Relaxed point defects in Mg6Cu7 (R-3m)

Each is one defect in a periodic cell, named by the atoms that it adds and removes. Nearby atoms may have rearranged, and its site needn't be the most stable one. Unless it was free, the lattice is the bulk crystal's, which may come from another functional.

One interstitial H atom (Cu21HMg18), relaxed in r2SCAN with the lattice free:
40
Lattice="0.0185 8.6737 -0.0109 -7.5217 4.3208 -0.0082 -7.543 -7.2555 9.069" pbc="T T T"
Cu -2.472 4.346 0.02
Mg -5.027 2.875 0.337
Mg -7.497 7.191 0.32
Mg -2.489 7.243 0.301
Cu -3.754 0.734 1.952
Cu -7.517 2.869 2.04
Cu -2.491 2.873 2.045
Cu -8.759 5.046 2.002
Cu -6.247 5.037 2.019
Cu -4.999 7.207 2.015
Cu -8.741 9.368 2.048
Cu -6.236 9.379 2.04
Cu -3.74 5.057 2.051
Mg -10.016 2.864 3.083
Mg -4.998 2.871 3.118
Mg -7.496 7.199 3.109
Mg -10.03 -0.016 4.547
Mg -5.026 -0.015 4.55
Mg -7.518 1.427 4.505
H -10.631 3.957 4.518
Mg -7.488 4.311 4.534
Mg -5.005 5.745 4.497
Mg -10.002 5.782 4.495
Mg -7.52 -1.478 5.947
Mg -10.019 2.852 5.94
Mg -4.997 2.866 5.935
Cu -8.775 -3.641 7.041
Cu -6.276 -3.649 7.022
Cu -10.039 -1.481 7.015
Cu -11.276 0.695 6.998
Cu -8.77 0.686 7.004
Cu -6.247 0.696 7
Cu -12.538 2.854 7.021
Cu -7.521 2.867 6.99
Cu -11.288 5.04 7.089
Mg -12.531 -1.495 8.727
Mg -7.525 -1.485 8.743
Mg -10.015 2.884 8.705
Cu -12.557 1.387 9.043
Cu -7.506 1.409 9.036
